Relaxed surfaces of Fe5CoGa2 (Pbam)

Miller indices refer to the conventional cell with roughly a = 5.2 Å, b = 10.4 Å, c = 3.6 Å. A slab's termination, or an adsorbate's site, needn't be the most stable one. Unless it was free, the lattice is the bulk crystal's, which may come from another functional.

A (041) slab with O added as an adsorbate (8 Co, 40 Fe, 16 Ga and 1 O atoms, net moment 117.2 μB), relaxed in r2SCAN with the first 32 atoms held:
65
Lattice="5.1601 0 0 0 17.7978 0 0 0 20.4993" pbc="T T F"
Ga 1.297 2.268 5.581
Ga 3.867 6.746 5.598
Ga 1.283 11.167 5.581
Ga 3.873 15.644 5.598
Fe 2.602 0.079 5.921
Fe 3.875 2.23 5.885
Fe 0.032 4.518 5.864
Fe 2.562 4.52 5.923
Fe 5.138 8.978 5.921
Fe 3.865 11.129 5.885
Fe 0.018 13.419 5.923
Fe 2.548 13.417 5.864
Co 5.147 0.065 5.964
Fe 1.306 6.739 5.973
Co 2.593 8.964 5.964
Fe 1.274 15.638 5.973
Fe 0.024 1.541 7.901
Fe 2.572 1.572 7.93
Fe 1.293 3.781 7.931
Fe 5.144 6.001 7.941
Fe 3.853 8.191 7.926
Fe 2.556 10.44 7.901
Fe 0.008 10.471 7.93
Fe 1.287 12.68 7.931
Fe 2.596 14.9 7.941
Fe 3.888 17.09 7.926
Ga 3.881 3.768 7.963
Co 2.582 5.996 7.953
Ga 1.273 8.23 8.011
Ga 3.859 12.667 7.963
Co 5.158 14.895 7.953
Ga 1.307 17.129 8.011
Ga 3.889 0.804 9.982
Ga 1.282 5.269 10.049
Ga 3.846 9.722 9.982
Ga 1.297 14.166 10.033
Fe 1.308 0.836 10.056
Fe 0.025 3.042 10.079
Co 2.585 3.039 10.056
Fe 3.874 5.244 10.097
Fe 2.575 7.473 10.067
Fe 5.153 7.513 10.085
Fe 1.268 9.763 10.057
Fe 2.561 11.942 10.061
Co 5.154 11.948 10.051
Fe 3.87 14.155 10.062
Fe 2.604 16.383 10.086
Fe 5.153 16.358 10.065
Co 2.576 0.035 12.009
Fe 3.87 2.278 12.039
Co 0.01 9.03 12.003
Fe 3.875 11.213 12.045
Fe 0.018 0.03 12.061
Fe 2.529 9.012 12.068
Fe 2.606 13.425 12.13
Fe 5.131 13.419 12.072
Fe 1.298 15.694 12.121
Fe 2.631 4.464 12.156
Fe 1.232 6.872 12.215
Ga 1.307 2.19 12.337
Fe 5.079 4.534 12.296
Ga 3.855 6.875 12.277
Ga 1.278 11.227 12.411
Ga 3.878 15.658 12.423
O 1.366 5.295 13.273

A (041) slab with O added as an adsorbate (8 Co, 40 Fe, 16 Ga and 1 O atoms, net moment 117.9 μB), relaxed in r2SCAN with the first 32 atoms held:
65
Lattice="5.1601 0 0 0 17.7978 0 0 0 20.4993" pbc="T T F"
Ga 1.297 2.268 5.581
Ga 3.867 6.746 5.598
Ga 1.283 11.167 5.581
Ga 3.873 15.644 5.598
Fe 2.602 0.079 5.921
Fe 3.875 2.23 5.885
Fe 0.032 4.518 5.864
Fe 2.562 4.52 5.923
Fe 5.138 8.978 5.921
Fe 3.865 11.129 5.885
Fe 0.018 13.419 5.923
Fe 2.548 13.417 5.864
Co 5.147 0.065 5.964
Fe 1.306 6.739 5.973
Co 2.593 8.964 5.964
Fe 1.274 15.638 5.973
Fe 0.024 1.541 7.901
Fe 2.572 1.572 7.93
Fe 1.293 3.781 7.931
Fe 5.144 6.001 7.941
Fe 3.853 8.191 7.926
Fe 2.556 10.44 7.901
Fe 0.008 10.471 7.93
Fe 1.287 12.68 7.931
Fe 2.596 14.9 7.941
Fe 3.888 17.09 7.926
Ga 3.881 3.768 7.963
Co 2.582 5.996 7.953
Ga 1.273 8.23 8.011
Ga 3.859 12.667 7.963
Co 5.158 14.895 7.953
Ga 1.307 17.129 8.011
Ga 3.882 0.823 9.987
Co 2.578 3.045 10.048
Ga 1.281 5.264 10.034
Fe 1.28 9.727 10.04
Ga 3.859 9.714 10.004
Fe 1.303 0.857 10.061
Fe 0.015 3.039 10.06
Fe 3.868 5.251 10.065
Fe 2.592 7.456 10.064
Fe 5.136 7.481 10.085
Co 0.011 11.941 10.061
Fe 2.57 11.942 10.072
Ga 1.299 14.177 10.062
Fe 3.88 14.172 10.088
Fe 2.601 16.41 10.085
Fe 5.153 16.381 10.056
Co 2.546 0.126 12.017
Fe 3.85 2.323 12.041
Co 0.015 8.927 12.014
Fe 0.023 0.121 12.07
Fe 2.602 4.517 12.077
Fe 5.131 4.522 12.134
Fe 1.287 6.79 12.119
Fe 2.563 8.913 12.068
Fe 3.894 11.126 12.133
Fe 1.276 15.776 12.119
Fe 0.033 13.467 12.16
Fe 2.545 13.498 12.192
Ga 1.294 11.093 12.271
Ga 1.292 2.319 12.418
Ga 3.868 6.751 12.431
Ga 3.858 15.792 12.36
O 3.861 12.662 13.234

A (041) slab with O added as an adsorbate (8 Co, 40 Fe, 16 Ga and 1 O atoms, net moment 117.2 μB), relaxed in r2SCAN with the first 32 atoms held:
65
Lattice="5.1601 0 0 0 17.7978 0 0 0 20.4993" pbc="T T F"
Ga 1.297 2.268 5.581
Ga 3.867 6.746 5.598
Ga 1.283 11.167 5.581
Ga 3.873 15.644 5.598
Fe 2.602 0.079 5.921
Fe 3.875 2.23 5.885
Fe 0.032 4.518 5.864
Fe 2.562 4.52 5.923
Fe 5.138 8.978 5.921
Fe 3.865 11.129 5.885
Fe 0.018 13.419 5.923
Fe 2.548 13.417 5.864
Co 5.147 0.065 5.964
Fe 1.306 6.739 5.973
Co 2.593 8.964 5.964
Fe 1.274 15.638 5.973
Fe 0.024 1.541 7.901
Fe 2.572 1.572 7.93
Fe 1.293 3.781 7.931
Fe 5.144 6.001 7.941
Fe 3.853 8.191 7.926
Fe 2.556 10.44 7.901
Fe 0.008 10.471 7.93
Fe 1.287 12.68 7.931
Fe 2.596 14.9 7.941
Fe 3.888 17.09 7.926
Ga 3.881 3.768 7.963
Co 2.582 5.996 7.953
Ga 1.273 8.23 8.011
Ga 3.859 12.667 7.963
Co 5.158 14.895 7.953
Ga 1.307 17.129 8.011
Ga 3.885 0.804 9.988
Co 2.583 3.028 10.043
Ga 1.273 5.258 10.025
Ga 3.846 9.722 10.001
Fe 2.578 11.954 10.048
Co 5.152 11.961 10.043
Ga 1.301 14.189 10.017
Fe 3.873 14.172 10.047
Fe 1.307 0.843 10.067
Fe 0.011 3.024 10.06
Fe 3.864 5.252 10.05
Fe 2.58 7.475 10.086
Fe 5.133 7.505 10.119
Fe 1.268 9.753 10.094
Fe 2.607 16.396 10.101
Fe 5.154 16.369 10.074
Co 2.557 0.076 12.035
Fe 2.579 4.449 12.048
Fe 5.144 13.485 12.046
Fe 0.016 0.065 12.073
Fe 3.846 2.268 12.05
Fe 5.121 4.45 12.121
Fe 1.257 6.719 12.115
Co 0.074 8.927 12.13
Fe 3.899 11.296 12.114
Fe 2.602 13.484 12.098
Fe 1.292 15.722 12.138
Fe 2.5 8.874 12.185
Ga 1.281 11.318 12.271
Ga 1.286 2.264 12.418
Ga 3.838 6.63 12.36
Ga 3.872 15.701 12.432
O 3.823 9.747 13.18

A (041) slab (8 Co, 40 Fe and 16 Ga atoms, net moment 117.3 μB), relaxed in r2SCAN with the first 32 atoms held:
64
Lattice="5.1601 0 0 0 17.7978 0 0 0 20.4993" pbc="T T F"
Ga 1.297 2.268 5.581
Ga 3.867 6.746 5.598
Ga 1.283 11.167 5.581
Ga 3.873 15.644 5.598
Fe 2.602 0.079 5.921
Fe 3.875 2.23 5.885
Fe 0.032 4.518 5.864
Fe 2.562 4.52 5.923
Fe 5.138 8.978 5.921
Fe 3.865 11.129 5.885
Fe 0.018 13.419 5.923
Fe 2.548 13.417 5.864
Co 5.147 0.065 5.964
Fe 1.306 6.739 5.973
Co 2.593 8.964 5.964
Fe 1.274 15.638 5.973
Fe 0.024 1.541 7.901
Fe 2.572 1.572 7.93
Fe 1.293 3.781 7.931
Fe 5.144 6.001 7.941
Fe 3.853 8.191 7.926
Fe 2.556 10.44 7.901
Fe 0.008 10.471 7.93
Fe 1.287 12.68 7.931
Fe 2.596 14.9 7.941
Fe 3.888 17.09 7.926
Ga 3.881 3.768 7.963
Co 2.582 5.996 7.953
Ga 1.273 8.23 8.011
Ga 3.859 12.667 7.963
Co 5.158 14.895 7.953
Ga 1.307 17.129 8.011
Ga 3.885 0.809 9.99
Co 2.576 3.043 10.046
Ga 1.278 5.27 10.037
Ga 3.853 9.707 9.99
Co 0.004 11.942 10.047
Ga 1.298 14.172 10.035
Fe 1.307 0.846 10.072
Fe 0.014 3.036 10.059
Fe 3.866 5.256 10.067
Fe 2.587 7.467 10.071
Fe 5.135 7.494 10.097
Fe 1.272 9.745 10.076
Fe 2.565 11.936 10.057
Fe 3.874 14.153 10.067
Fe 2.604 16.395 10.1
Fe 5.152 16.367 10.071
Co 2.563 0.071 12.038
Fe 3.847 2.297 12.032
Co 0.011 8.967 12.036
Fe 3.891 11.199 12.022
Fe 0.02 0.059 12.08
Fe 2.598 4.51 12.077
Fe 5.129 4.516 12.134
Fe 1.284 6.806 12.12
Fe 2.556 8.953 12.084
Fe 2.602 13.426 12.127
Fe 5.142 13.417 12.084
Fe 1.291 15.707 12.121
Ga 1.287 2.288 12.403
Ga 3.863 6.763 12.421
Ga 1.289 11.188 12.411
Ga 3.871 15.671 12.423
